Relaxed structures from a DFT study of W on Al's site in GaAl7N8 (Cm)

They can include metastable forms and reference structures, such as a clean host or a free molecule. Learned potentials proposed many of the starting structures, and made any amorphous part.

A periodic cell (Al27Ga4N32W, charge +3), relaxed in r2SCAN:
64
Lattice="-5.0094 -6.2314 -5.3961 5.0094 -6.2314 5.3961 -5.0098 -6.2314 5.3975" pbc="T T T"
Al -5.049 -7.863 -2.738
Al -2.512 -9.433 -1.763
N -4.383 -9.344 -1.837
N -4.356 -6.23 -1.802
W -2.474 -6.231 -1.8
N -6.909 -12.461 0.01
N -6.969 -9.338 0.003
Ga -5.021 -9.344 0.002
N -1.902 -9.347 0.005
N -1.959 -6.23 -0.004
N -1.902 -3.113 0.005
Al -7.538 -10.901 0.819
N -4.4 -10.933 0.917
Al -2.503 -10.915 0.898
N 0.614 -10.875 0.922
N -4.39 -7.753 0.922
N 0.606 -7.83 0.93
N 0.606 -4.631 0.93
N 0.614 -1.586 0.922
Al -2.521 -7.863 0.963
Al -2.52 -4.596 0.963
N -6.911 -14.018 2.711
Al -4.91 -14.044 2.69
N -1.909 -14.017 2.705
N -6.912 -10.905 2.711
Al -4.912 -10.88 2.69
N -1.91 -10.905 2.705
Al -0.041 -10.829 2.658
Al -5.004 -7.779 2.712
N -1.895 -7.791 2.714
Al 0.001 -7.777 2.713
N -1.895 -4.669 2.714
Al 0.001 -4.684 2.713
N -4.418 -15.582 3.6
Al -2.511 -15.579 3.602
N -4.422 -12.461 3.557
Al -2.496 -12.462 3.597
N -4.419 -9.342 3.6
Al -2.512 -9.343 3.603
N 0.626 -9.348 3.559
Al 2.497 -9.258 3.633
N -4.381 -6.23 3.561
Al -2.492 -6.23 3.595
N 0.596 -6.23 3.599
Al 2.495 -6.23 3.587
Al -5.006 -15.578 5.395
Ga -4.898 -12.462 5.428
N -1.917 -12.461 5.395
N -1.96 -9.354 5.399
Al -5.007 -9.346 5.395
Ga -0.012 -9.348 5.397
Al 0.011 -6.23 5.392
N 3.044 -6.23 5.388
Ga 4.989 -6.23 5.382
Al -0.043 -12.462 5.486
Al -2.528 -7.791 6.215
Al -2.504 -14.023 6.309
Al -2.504 -10.9 6.309
N 0.62 -10.938 6.318
N 0.61 -7.759 6.313
Al 2.506 -7.777 6.294
N -1.891 -14.012 8.09
N -1.891 -10.91 8.09
Al 0.005 -10.913 8.108

A periodic cell (Al27Ga4N32W, charge +1, atomic moments summing to 1.8 μB), relaxed in r2SCAN:
64
Lattice="-5.0094 -6.2314 -5.3961 5.0094 -6.2314 5.3961 -5.0098 -6.2314 5.3975" pbc="T T T"
Al -5.024 -7.804 -2.702
Al -2.508 -9.408 -1.791
N -4.389 -9.344 -1.836
N -4.447 -6.23 -1.794
W -2.37 -6.23 -1.808
N -6.915 -12.462 0.019
Al -5.002 -12.461 0.002
N -6.962 -9.328 -0.012
Ga -5.016 -9.342 -0.002
N -1.906 -9.339 0.002
Al 0.003 -9.342 0.003
N -1.906 -3.121 0.002
Al 0.003 -3.119 0.002
N -1.933 -6.23 0.132
Ga 0.043 -6.23 0.057
Al -7.534 -10.88 0.848
N -4.385 -10.931 0.907
Al -2.495 -10.908 0.896
N 0.604 -10.872 0.921
N -4.405 -7.759 0.931
N 0.621 -7.829 0.933
N 0.621 -4.631 0.933
N 0.604 -1.589 0.921
Al -2.524 -7.829 0.958
Al -2.525 -4.631 0.959
N -6.874 -14.135 2.633
N -6.873 -10.788 2.633
Al -4.96 -14.065 2.675
N -1.918 -14.015 2.7
Al -4.96 -10.858 2.675
N -1.918 -10.907 2.7
Al -0.014 -10.887 2.693
Al -5.009 -7.776 2.713
N -1.896 -7.798 2.724
Al 0 -7.79 2.709
N -1.895 -4.662 2.724
Al 0 -4.671 2.71
N -4.41 -15.589 3.604
Al -2.51 -15.572 3.598
N -4.479 -12.462 3.558
Al -2.521 -12.461 3.596
Al -2.509 -9.351 3.598
N -4.409 -9.334 3.604
N 0.621 -9.347 3.56
Al 2.502 -9.284 3.605
N -4.376 -6.23 3.566
Al -2.486 -6.23 3.603
N 0.588 -6.231 3.597
Al 2.49 -6.23 3.594
N -1.92 -12.461 5.392
Al -0.012 -12.462 5.422
N -1.952 -9.364 5.385
Ga -0.007 -9.35 5.394
N 3.056 -6.23 5.389
Ga 5.002 -6.23 5.392
Al -2.525 -7.812 6.244
Al -2.496 -14.016 6.307
Al -2.497 -10.907 6.307
N 0.604 -10.933 6.327
N 0.624 -7.76 6.303
Al 2.514 -7.784 6.293
N -1.896 -13.996 8.098
N -1.895 -10.926 8.098
Al 0.001 -10.916 8.109

A periodic cell (Al27Ga4N32W, charge -1), relaxed in r2SCAN:
64
Lattice="-5.0094 -6.2314 -5.3961 5.0094 -6.2314 5.3961 -5.0098 -6.2314 5.3975" pbc="T T T"
Al -4.95 -7.771 -2.682
N -4.389 -9.359 -1.831
Al -2.511 -9.399 -1.804
N -4.342 -6.232 -1.787
W -1.986 -6.232 -1.799
N -6.918 -12.463 0.016
Al -5.004 -12.463 0.024
Ga -5.022 -9.356 0.003
N -6.963 -9.319 -0.024
N -1.91 -9.34 0.003
Al -4.948 -6.231 -0.006
Ga -0.048 -6.232 0.004
N -1.909 -3.123 0.003
N -1.977 -6.232 0.282
Al -7.543 -10.872 0.856
N -4.368 -10.935 0.913
Al -2.483 -10.909 0.907
N 0.596 -10.868 0.902
N -4.42 -7.781 0.943
N 0.631 -7.819 0.928
N 0.632 -4.645 0.928
N 0.596 -1.596 0.902
Al -2.54 -7.829 0.97
Al -2.54 -4.635 0.969
N -6.864 -14.243 2.561
N -6.863 -10.683 2.561
Al -5.005 -14.042 2.691
N -1.865 -14.018 2.693
Al -5.004 -10.884 2.691
N -1.864 -10.908 2.694
Al 0.059 -10.924 2.714
Al -5.015 -7.792 2.717
N -1.895 -7.812 2.741
Al -0.002 -7.79 2.699
N -1.895 -4.651 2.741
Al -0.002 -4.673 2.699
N -4.359 -12.463 3.528
N -4.394 -15.583 3.603
Al -2.499 -15.553 3.593
Al -2.471 -12.463 3.595
Al -2.5 -9.373 3.592
N -4.394 -9.342 3.603
N 0.62 -9.336 3.565
Al 2.498 -9.296 3.592
N -4.375 -6.231 3.557
Al -2.482 -6.231 3.6
N 0.579 -6.232 3.604
Al 2.481 -6.232 3.6
Al -5.009 -15.552 5.392
N -1.871 -12.463 5.397
Al -5.009 -9.374 5.392
N -1.953 -9.375 5.371
Ga -0.012 -9.338 5.399
N 3.059 -6.231 5.389
Al -2.489 -14.006 6.302
Al -2.489 -10.919 6.303
N 0.59 -10.914 6.34
Al -2.534 -7.824 6.253
N 0.641 -7.759 6.31
Al 2.527 -7.786 6.303
N -1.899 -13.983 8.106
N -1.899 -10.944 8.106
Al -0.005 -10.903 8.114
Ga -0.006 -12.463 10.786

A periodic cell (Al27Ga4N32W, charge -1, atomic moments summing to 1.6 μB), relaxed in r2SCAN:
64
Lattice="-5.0094 -6.2314 -5.3961 5.0094 -6.2314 5.3961 -5.0098 -6.2314 5.3975" pbc="T T T"
Ga -5.001 -6.24 -5.38
Al -5.053 -7.88 -2.709
Al -7.524 -9.373 -1.798
N -4.397 -9.395 -1.834
Al -2.486 -9.268 -1.799
N -4.897 -6.245 -1.762
Al -2.485 -3.216 -1.799
W -2.973 -6.241 -1.707
N -6.962 -9.353 -0.001
Ga -5.013 -9.364 0.004
N -1.887 -9.353 0.004
N -1.887 -3.131 0.005
N -1.87 -6.242 0.085
Al -7.48 -10.932 0.92
N -4.364 -10.95 0.895
Al -2.492 -10.904 0.885
N 0.626 -10.877 0.929
Al -2.498 -7.806 0.9
N 0.616 -7.84 0.933
Al -2.498 -4.679 0.902
N 0.616 -4.643 0.933
N 0.625 -1.605 0.928
N -4.406 -7.778 0.955
N -6.779 -14.056 2.634
N -6.777 -10.89 2.635
N -1.928 -14.078 2.679
Al -4.94 -14.008 2.693
Al -4.939 -10.937 2.693
N -1.926 -10.869 2.679
Al -0.04 -10.838 2.689
Al -5.018 -7.815 2.734
N -1.899 -7.798 2.705
Al -0.001 -7.783 2.701
N -1.899 -4.688 2.708
Al -0.001 -4.703 2.701
N -4.399 -15.589 3.612
N -4.293 -12.473 3.56
Al -2.387 -12.473 3.607
N -4.399 -9.357 3.612
Al -2.514 -9.343 3.598
N 0.613 -9.32 3.563
N -4.39 -6.242 3.57
Al -2.494 -6.244 3.589
N 0.599 -6.243 3.594
Al 2.503 -6.242 3.6
Al -4.997 -15.58 5.398
Ga -4.96 -12.473 5.372
Al -4.996 -9.366 5.398
N -1.953 -9.361 5.395
Ga -0.004 -9.35 5.401
N -1.893 -6.242 5.377
Al 0.014 -6.242 5.393
N 3.073 -6.242 5.401
N -1.958 -12.473 5.477
Al -0.085 -12.473 5.52
Al -2.515 -14.051 6.34
Al -2.515 -10.895 6.34
Al -2.471 -7.782 6.316
N 0.645 -7.765 6.292
Al 2.516 -7.811 6.281
N 0.604 -10.937 6.351
N -1.901 -14.044 8.127
N -1.902 -10.903 8.127
Al -0.009 -10.9 8.131

A periodic cell (Al27Ga4N32W, charge -3), relaxed in r2SCAN:
64
Lattice="-5.0094 -6.2314 -5.3961 5.0094 -6.2314 5.3961 -5.0098 -6.2314 5.3975" pbc="T T T"
Al -4.929 -7.845 -2.732
N -4.716 -6.232 -1.861
N -4.389 -9.399 -1.814
Al -2.516 -9.382 -1.797
W -1.977 -6.232 -1.725
N -1.964 -12.463 0.013
Ga -5.047 -9.398 0.028
N -6.986 -9.322 -0.025
N -1.922 -9.341 0
Al -4.721 -6.232 0.037
N -1.922 -3.122 0.001
Al -5.024 -12.463 0.051
N -2.614 -6.231 0.135
N -4.39 -10.959 0.942
Al -7.546 -10.871 0.859
Al -2.508 -10.902 0.936
N 0.601 -10.843 0.851
N 0.648 -7.778 0.932
N 0.648 -4.686 0.932
N 0.6 -1.621 0.851
N -4.453 -7.876 1
Al -2.576 -7.849 0.964
Al -2.575 -4.614 0.964
N -6.953 -14.189 2.589
N -1.779 -14.141 2.634
N -1.779 -10.785 2.634
N -6.952 -10.738 2.589
Al 0.081 -10.85 2.664
Al -5.044 -7.844 2.739
N -1.906 -7.791 2.727
Al -0.004 -7.765 2.681
N -1.906 -4.672 2.727
Al -0.004 -4.699 2.681
Al -4.976 -13.822 2.8
Al -4.976 -11.105 2.801
N -3.786 -12.463 3.495
N -4.405 -6.232 3.538
N -4.416 -15.535 3.607
Al -2.523 -15.545 3.581
Al -1.981 -12.463 3.601
N -4.416 -9.392 3.607
Al -2.523 -9.381 3.581
N 0.62 -9.296 3.582
Al 2.494 -9.313 3.599
Al -2.509 -6.232 3.589
N 0.566 -6.232 3.629
Al 2.467 -6.231 3.617
Ga -4.934 -12.463 5.082
Al -5.019 -15.49 5.382
Al -5.019 -9.436 5.382
N -1.977 -9.373 5.371
Ga -0.038 -9.298 5.424
N -1.93 -6.232 5.397
Ga 4.993 -6.232 5.388
N -1.716 -12.463 5.505
Al -2.462 -13.973 6.305
Al -2.462 -10.953 6.305
Al -2.537 -7.824 6.254
Al 2.502 -7.792 6.332
N 0.619 -7.736 6.338
N 0.557 -10.82 6.396
N -1.92 -13.993 8.141
N -1.92 -10.933 8.141
Al -0.035 -10.851 8.135

A periodic cell (Al27Ga4N32W, charge -3, atomic moments summing to 1.6 μB), relaxed in r2SCAN:
64
Lattice="-5.0094 -6.2314 -5.3961 5.0094 -6.2314 5.3961 -5.0098 -6.2314 5.3975" pbc="T T T"
Al -4.937 -7.803 -2.71
N -4.369 -9.369 -1.831
Al -2.483 -9.329 -1.808
N -4.583 -6.232 -1.831
Al -2.483 -3.134 -1.808
W -2.113 -6.232 -1.51
Al -5.011 -12.463 0.013
N -1.944 -12.463 0.004
Ga -5.048 -9.405 0.001
N -1.909 -9.368 0.01
N -6.979 -9.333 -0.043
N -1.909 -3.095 0.01
Al -4.742 -6.232 0.06
N -2.731 -6.232 0.307
N -4.384 -10.963 0.918
Al -7.525 -10.892 0.851
Al -2.501 -10.919 0.92
N 0.614 -10.857 0.875
N 0.683 -7.8 0.938
N 0.683 -4.664 0.938
N 0.614 -1.607 0.875
N -4.496 -7.91 1.003
Al -2.602 -7.892 0.971
Al -2.602 -4.571 0.971
N -6.862 -14.178 2.533
N -6.862 -10.748 2.533
N -1.809 -14.086 2.655
Al 0.073 -10.892 2.686
N -1.809 -10.84 2.656
Al -5.044 -7.835 2.744
N -1.882 -7.814 2.715
Al 0.024 -7.783 2.675
Al 0.024 -4.68 2.676
N -1.882 -4.649 2.715
Al -4.999 -13.935 2.761
Al -4.999 -10.992 2.761
N -3.99 -12.463 3.406
N -4.387 -6.232 3.537
N -4.401 -15.553 3.619
Al -2.507 -15.548 3.58
Al -2.179 -12.463 3.592
N -4.401 -9.373 3.619
Al -2.507 -9.378 3.58
N 0.641 -9.326 3.565
Al -2.487 -6.232 3.55
N 0.581 -6.232 3.606
Al 2.482 -6.232 3.611
Ga -4.965 -12.463 5.151
Al -5.005 -15.505 5.401
Al -5.005 -9.422 5.401
N -1.97 -9.362 5.353
Ga -0.039 -9.29 5.397
Ga -5.007 -6.232 5.391
N -1.912 -6.232 5.355
N -1.764 -12.463 5.454
Al -2.515 -7.802 6.247
Al -2.441 -13.994 6.306
Al -2.441 -10.932 6.306
Al 2.508 -7.776 6.316
N 0.626 -7.732 6.314
N 0.514 -10.785 6.399
N -1.912 -14 8.143
N -1.912 -10.927 8.143
Al -0.034 -10.86 8.14

A periodic cell (Al27Ga4N32W, charge -2, atomic moments summing to 0.8 μB), relaxed in r2SCAN:
64
Lattice="-5.0094 -6.2314 -5.3961 5.0094 -6.2314 5.3961 -5.0098 -6.2314 5.3975" pbc="T T T"
Al -4.952 -7.814 -2.714
N -4.58 -6.232 -1.855
N -4.376 -9.375 -1.833
Al -2.501 -9.376 -1.8
W -2.056 -6.232 -1.635
Al -5.008 -12.463 0.02
N -1.953 -12.463 0.011
Ga -0.004 -12.463 0.002
Ga -5.041 -9.388 0.004
N -6.977 -9.335 -0.018
N -1.917 -9.338 0.007
Al 0.001 -9.279 0.002
Al -4.755 -6.232 0.031
Al 0.001 -3.184 0.002
N -1.917 -3.125 0.007
N -2.627 -6.232 0.2
N -4.391 -10.95 0.92
Al -7.534 -10.884 0.869
Al -2.504 -10.906 0.923
N 0.61 -10.852 0.88
N 0.656 -7.784 0.921
N 0.656 -4.68 0.921
N 0.61 -1.611 0.88
N -4.475 -7.874 0.995
Al -2.596 -7.867 0.987
Al -2.596 -4.597 0.987
N -6.878 -14.159 2.601
N -6.878 -10.768 2.601
N -1.815 -14.102 2.658
Al 0.058 -10.881 2.682
N -1.815 -10.825 2.658
Al -5.039 -7.822 2.741
N -1.891 -7.799 2.728
Al 0.013 -7.773 2.674
N -1.891 -4.665 2.728
Al 0.013 -4.69 2.674
Al -4.962 -13.947 2.76
Al -4.962 -10.98 2.76
N -3.973 -12.463 3.392
N -4.403 -15.561 3.618
Al -2.506 -15.559 3.594
Al -2.163 -12.463 3.58
N -4.403 -9.365 3.618
Al -2.506 -9.368 3.594
N 0.633 -9.32 3.563
Al 2.509 -9.319 3.596
N -4.39 -6.232 3.552
Al -2.493 -6.232 3.589
N 0.579 -6.232 3.61
Al 2.478 -6.232 3.613
Ga -4.949 -12.463 5.124
N -1.766 -12.463 5.443
N -1.968 -9.359 5.378
Ga -0.032 -9.307 5.4
N -1.914 -6.232 5.397
Al -2.457 -13.983 6.298
Al -2.457 -10.944 6.298
Al -2.525 -7.811 6.265
Al 2.505 -7.789 6.319
N 0.618 -7.745 6.316
N 0.534 -10.821 6.391
N -1.913 -13.996 8.132
N -1.913 -10.931 8.132
Al -0.029 -10.873 8.137

A periodic cell (Al27Ga4N32W, charge -2, atomic moments summing to 2.4 μB), relaxed in r2SCAN:
64
Lattice="-5.0094 -6.2314 -5.3961 5.0094 -6.2314 5.3961 -5.0098 -6.2314 5.3975" pbc="T T T"
Al -4.955 -7.795 -2.703
N -4.361 -9.359 -1.846
Al -2.473 -9.336 -1.803
N -4.528 -6.232 -1.817
Al -2.473 -3.128 -1.802
W -2.203 -6.232 -1.503
Ga -5.048 -9.396 -0.02
N -6.981 -9.339 -0.027
N -1.894 -9.348 0.013
N -1.894 -3.115 0.013
Al -4.771 -6.232 0.084
N -2.767 -6.232 0.346
N -4.364 -10.955 0.881
Al -7.505 -10.901 0.872
Al -2.481 -10.914 0.903
N 0.63 -10.863 0.898
N 0.656 -7.79 0.91
N 0.656 -4.673 0.91
N 0.63 -1.6 0.898
N -4.513 -7.916 1.007
Al -2.621 -7.897 0.999
Al -2.621 -4.567 0.999
N -6.813 -14.143 2.574
N -6.814 -10.783 2.574
N -1.829 -14.072 2.665
Al -4.936 -13.979 2.693
Al -4.936 -10.947 2.693
N -1.829 -10.854 2.665
Al 0.055 -10.9 2.693
Al -5.048 -7.826 2.749
N -1.881 -7.814 2.728
Al 0.024 -7.784 2.667
Al 0.023 -4.679 2.667
N -1.881 -4.649 2.728
N -4.075 -12.463 3.389
N 0.648 -9.335 3.55
N -4.385 -6.232 3.546
N -4.398 -15.557 3.617
Al -2.503 -15.556 3.592
Al -2.254 -12.463 3.587
N -4.398 -9.369 3.618
Al -2.503 -9.371 3.592
Al -2.484 -6.232 3.566
N 0.586 -6.232 3.588
Al 2.484 -6.232 3.605
Ga -4.99 -12.463 5.172
Al -4.989 -15.532 5.406
N -1.783 -12.463 5.431
Al -4.989 -9.394 5.406
N -1.971 -9.355 5.369
Ga -0.038 -9.299 5.377
Ga -4.994 -6.232 5.398
N -1.896 -6.232 5.372
Al 0.012 -6.232 5.385
N 3.079 -6.232 5.392
Al -2.454 -13.99 6.297
Al -2.454 -10.936 6.297
Al -2.496 -7.793 6.268
Al 2.529 -7.781 6.299
N 0.646 -7.74 6.277
N 0.496 -10.779 6.403
N -1.919 -14.005 8.131
N -1.919 -10.922 8.131
Al -0.039 -10.869 8.145

A periodic cell (Al27Ga4N32W, atomic moments summing to 0.9 μB), relaxed in r2SCAN:
64
Lattice="-5.0094 -6.2314 -5.3961 5.0094 -6.2314 5.3961 -5.0098 -6.2314 5.3975" pbc="T T T"
Al -4.978 -7.78 -2.687
Al -2.506 -9.39 -1.808
N -4.385 -9.349 -1.834
N -4.389 -6.232 -1.791
W -2.146 -6.232 -1.737
N -6.91 -12.463 0.011
Al -4.996 -12.463 0.006
N -6.954 -9.325 -0.021
Ga -5.01 -9.349 -0.001
N -1.901 -9.335 -0.003
Al -4.984 -6.232 -0.003
N -1.901 -3.128 -0.003
Ga 0.054 -6.232 0.066
N -1.903 -6.232 0.228
Al -7.536 -10.878 0.849
N -4.367 -10.936 0.909
Al -2.481 -10.908 0.896
N 0.602 -10.872 0.909
N -4.404 -7.766 0.936
N 0.641 -7.836 0.938
N 0.641 -4.628 0.938
N 0.602 -1.591 0.909
Al -2.525 -7.834 0.965
Al -2.525 -4.629 0.965
N -6.868 -14.188 2.577
N -6.867 -10.738 2.577
Al -4.993 -14.067 2.676
N -1.893 -14.014 2.694
Al -4.993 -10.859 2.676
N -1.893 -10.912 2.694
Al 0.032 -10.915 2.709
Al -5.006 -7.782 2.715
N -1.89 -7.808 2.732
Al 0.005 -7.797 2.709
N -1.89 -4.655 2.732
Al 0.005 -4.666 2.709
N -4.398 -15.586 3.604
Al -2.499 -15.56 3.594
N -4.463 -12.463 3.555
Al -2.505 -12.463 3.591
Al -2.499 -9.366 3.594
N -4.398 -9.34 3.604
N 0.624 -9.345 3.562
Al 2.504 -9.305 3.588
N -4.368 -6.232 3.56
Al -2.477 -6.232 3.601
N 0.588 -6.232 3.594
Al 2.492 -6.232 3.595
Al -5.003 -15.569 5.397
N -1.901 -12.463 5.389
Al -5.003 -9.357 5.397
N -1.944 -9.37 5.375
Ga -0.001 -9.345 5.395
N 3.063 -6.232 5.386
Al -2.527 -7.817 6.245
Al -2.479 -14.018 6.307
Al -2.479 -10.908 6.308
N 0.606 -10.929 6.332
N 0.642 -7.758 6.305
Al 2.528 -7.787 6.292
N -1.889 -13.992 8.103
N -1.89 -10.934 8.103
Al 0.004 -10.913 8.111
Ga -0.002 -12.463 10.785

A periodic cell (Al27Ga4N32W, atomic moments summing to 2.5 μB), relaxed in r2SCAN:
64
Lattice="-5.0094 -6.2314 -5.3961 5.0094 -6.2314 5.3961 -5.0098 -6.2314 5.3975" pbc="T T T"
Al -5.009 -7.795 -2.699
Al -2.478 -9.364 -1.807
N -4.369 -9.34 -1.84
N -4.522 -6.232 -1.771
Al -2.478 -3.099 -1.807
W -2.414 -6.232 -1.729
N -6.955 -9.332 -0.017
Ga -5.01 -9.344 -0.008
N -1.888 -9.341 0
N -1.888 -3.122 0.001
N -1.909 -6.232 0.227
Al -7.512 -10.907 0.866
N -4.362 -10.935 0.893
Al -2.48 -10.906 0.888
N 0.614 -10.872 0.917
N -4.4 -7.764 0.938
N 0.634 -7.834 0.934
N 0.634 -4.63 0.934
N 0.614 -1.592 0.917
Al -2.513 -7.832 0.963
Al -2.513 -4.631 0.963
N -6.825 -14.149 2.58
N -6.825 -10.777 2.58
Al -4.957 -14.051 2.665
N -1.907 -14.02 2.691
Al -4.957 -10.875 2.665
N -1.907 -10.906 2.691
Al 0.001 -10.9 2.697
Al -4.999 -7.785 2.717
N -1.88 -7.813 2.732
Al 0.015 -7.798 2.709
N -1.88 -4.65 2.732
Al 0.015 -4.665 2.709
N -4.396 -15.584 3.602
Al -2.5 -15.567 3.598
N -4.435 -12.463 3.563
Al -2.492 -12.463 3.599
Al -2.499 -9.359 3.598
N 0.64 -9.355 3.556
N -4.396 -9.342 3.602
N -4.365 -6.232 3.562
Al -2.469 -6.232 3.589
N 0.602 -6.232 3.589
Al 2.504 -6.232 3.593
Al -4.993 -15.574 5.398
N -1.923 -12.463 5.41
Al -0.016 -12.463 5.431
Al -4.993 -9.352 5.398
N -1.946 -9.363 5.379
Ga 0 -9.351 5.388
Ga -5.001 -6.232 5.395
N -1.884 -6.232 5.383
Al 0.019 -6.232 5.389
N 3.072 -6.231 5.387
Ga -4.958 -12.463 5.451
Al -2.487 -14.027 6.314
Al -2.487 -10.899 6.314
N 0.609 -10.931 6.334
Al -2.503 -7.788 6.262
N 0.647 -7.76 6.289
Al 2.53 -7.788 6.284
N -1.883 -14.001 8.104
N -1.883 -10.925 8.104
Al 0.01 -10.91 8.113

A periodic cell (Al27Ga4N32W, charge +2, atomic moments summing to 0.9 μB), relaxed in r2SCAN:
64
Lattice="-5.0094 -6.2314 -5.3961 5.0094 -6.2314 5.3961 -5.0098 -6.2314 5.3975" pbc="T T T"
Al -5.031 -7.832 -2.714
Al -2.505 -9.409 -1.783
N -4.382 -9.344 -1.838
N -4.403 -6.231 -1.788
W -2.431 -6.231 -1.775
N -6.913 -12.461 0.005
N -6.964 -9.335 -0.005
Ga -5.016 -9.346 -0.001
N -1.904 -9.342 0
N -1.904 -3.118 0
N -1.974 -6.229 0.071
Al -7.536 -10.895 0.835
N -4.39 -10.932 0.911
Al -2.498 -10.912 0.897
N 0.607 -10.873 0.922
N -4.402 -7.76 0.929
N 0.609 -7.823 0.927
N 0.608 -4.638 0.927
N 0.607 -1.587 0.922
Al -2.527 -7.855 0.964
Al -2.527 -4.604 0.964
N -6.883 -14.053 2.656
Al -4.935 -14.051 2.682
N -1.909 -14.016 2.703
N -6.882 -10.87 2.657
Al -4.935 -10.873 2.682
N -1.909 -10.906 2.703
Al -0.021 -10.86 2.682
Al -5.009 -7.779 2.715
N -1.896 -7.796 2.717
Al 0 -7.783 2.71
N -1.897 -4.663 2.717
Al 0 -4.677 2.71
N -4.415 -15.583 3.602
Al -2.511 -15.575 3.6
N -4.443 -12.462 3.562
Al -2.504 -12.461 3.597
N -4.414 -9.34 3.601
Al -2.511 -9.348 3.6
N 0.627 -9.347 3.558
Al 2.504 -9.283 3.613
N -4.382 -6.23 3.565
Al -2.492 -6.229 3.596
N 0.59 -6.23 3.596
Al 2.491 -6.23 3.593
Al -5.007 -15.576 5.398
Ga -4.927 -12.462 5.435
N -1.915 -12.462 5.397
N -1.955 -9.356 5.392
Al -5.007 -9.348 5.397
Ga -0.007 -9.346 5.395
Al 0.009 -6.23 5.395
N 3.053 -6.23 5.389
Ga 4.997 -6.23 5.389
Al -0.027 -12.462 5.458
Al -2.527 -7.797 6.23
Al -2.501 -14.022 6.307
Al -2.501 -10.901 6.307
N 0.607 -10.932 6.326
N 0.619 -7.76 6.307
Al 2.512 -7.779 6.293
N -1.896 -14.009 8.094
N -1.896 -10.915 8.094
Al 0 -10.913 8.111

A periodic cell (Al27Ga4N32W, charge +3), relaxed in r2SCAN:
64
Lattice="-5.0094 -6.2314 -5.3961 5.0094 -6.2314 5.3961 -5.0098 -6.2314 5.3975" pbc="T T T"
Al -5.019 -7.79 -2.692
Al -2.484 -9.362 -1.811
N -4.387 -9.344 -1.844
N -4.416 -6.232 -1.799
Al -2.539 -6.306 -1.743
Ga -0.055 -0.095 -0.059
N -6.916 -12.461 0.004
N -1.968 -12.459 0.001
N -1.909 -9.351 0.005
N -6.967 -9.344 0.002
Ga -4.892 -9.318 -0.018
N -1.952 -6.229 0.011
Ga -0.004 -6.218 0.004
N -1.899 -3.114 0.014
Al 0.005 -3.132 0.008
W -7.476 -10.896 0.915
N -4.431 -10.933 0.922
Al -2.502 -10.901 0.908
N 0.672 -10.88 0.922
N -4.397 -7.753 0.924
Al -2.496 -7.789 0.914
N 0.612 -7.823 0.924
Al -2.508 -4.668 0.902
N 0.616 -4.645 0.925
N 0.61 -1.586 0.925
N -6.909 -14.015 2.703
Al -5.008 -14.012 2.7
N -1.9 -14.017 2.705
N -6.907 -10.904 2.709
Al -4.907 -10.904 2.731
N -1.905 -10.9 2.696
Al -5.01 -7.793 2.698
N -1.897 -7.799 2.703
Al -0.004 -7.791 2.704
N -1.899 -4.668 2.708
Al 0.006 -4.673 2.694
Al -0.035 -10.902 2.791
Al -2.539 -15.568 3.506
Al -2.511 -6.24 3.506
N -4.419 -15.579 3.598
N -4.389 -12.466 3.564
Al -2.491 -12.467 3.602
N -4.423 -9.342 3.601
Al -2.514 -9.34 3.597
N 0.626 -9.346 3.561
N -4.386 -6.229 3.559
N 0.589 -6.233 3.594
Al 2.495 -6.212 3.581
Al 2.496 -9.269 3.656
Al -5.043 -15.506 5.357
N -1.899 -12.46 5.394
Al 0.003 -12.453 5.41
Ga -0.007 -9.353 5.409
N -1.953 -9.349 5.388
Al 0.105 -6.253 5.385
Al -2.528 -13.932 6.338
Al -2.505 -10.908 6.299
N 0.615 -10.934 6.321
Al -2.527 -7.871 6.339
N 0.61 -7.762 6.321
Al 2.505 -7.797 6.313
N -1.9 -14.013 8.1
N -1.9 -10.907 8.092
Al -0.011 -10.905 8.088

A periodic cell (Al27Ga4N32W, charge +1, atomic moments summing to 1.8 μB), relaxed in r2SCAN:
64
Lattice="-5.0094 -6.2314 -5.3961 5.0094 -6.2314 5.3961 -5.0098 -6.2314 5.3975" pbc="T T T"
Al -5.013 -7.786 -2.7
N -4.373 -9.343 -1.855
Al -2.479 -9.352 -1.81
N -4.428 -6.233 -1.793
Al -2.539 -6.269 -1.746
N -6.945 -9.227 -0.07
N -1.976 -12.453 -0.003
N -1.919 -9.358 0.001
Ga -4.97 -9.29 -0.037
N -1.956 -6.238 0.026
Ga -0.008 -6.228 0.004
N -1.9 -3.105 0.027
Al 0.002 -3.115 0.008
W -7.334 -10.913 0.916
N -4.508 -10.935 0.921
Al -2.541 -10.902 0.904
N 0.613 -10.869 0.922
Al -2.496 -7.8 0.911
N 0.605 -7.817 0.921
N -4.388 -7.747 0.928
Al -2.502 -4.668 0.91
N 0.607 -4.641 0.922
N 0.605 -1.585 0.921
N -6.915 -14.005 2.7
Al -5.012 -14.011 2.702
N -1.895 -14.01 2.694
N -1.915 -10.9 2.688
Al -0.008 -10.902 2.718
Al -5.011 -7.792 2.702
N -1.893 -7.809 2.691
Al 0 -7.795 2.698
N -1.903 -4.671 2.714
Al 0.001 -4.671 2.699
Al -4.963 -10.904 2.764
N -6.876 -10.91 2.855
Al -2.54 -15.555 3.534
Al -2.511 -6.258 3.538
N -4.432 -15.575 3.591
N -4.373 -12.472 3.57
Al -2.48 -12.463 3.6
N -4.405 -9.335 3.607
Al -2.504 -9.345 3.598
N 0.617 -9.346 3.566
N -4.395 -6.234 3.556
N 0.605 -6.232 3.578
Al 2.504 -6.222 3.582
Al 2.498 -9.308 3.651
N -1.867 -6.357 5.329
Al -5.014 -15.564 5.39
Al 0.002 -12.451 5.41
N -1.9 -12.446 5.4
N -1.954 -9.368 5.395
Ga -0.007 -9.355 5.406
Al 0.054 -6.283 5.365
Ga 4.994 -6.24 5.386
Al -2.527 -13.957 6.314
Al -2.511 -10.909 6.303
N 0.619 -10.934 6.324
Al -2.526 -7.848 6.311
N 0.623 -7.77 6.326
Al 2.512 -7.784 6.309
N -1.903 -14.023 8.099
N -1.897 -10.907 8.091
Al -0.003 -10.907 8.095
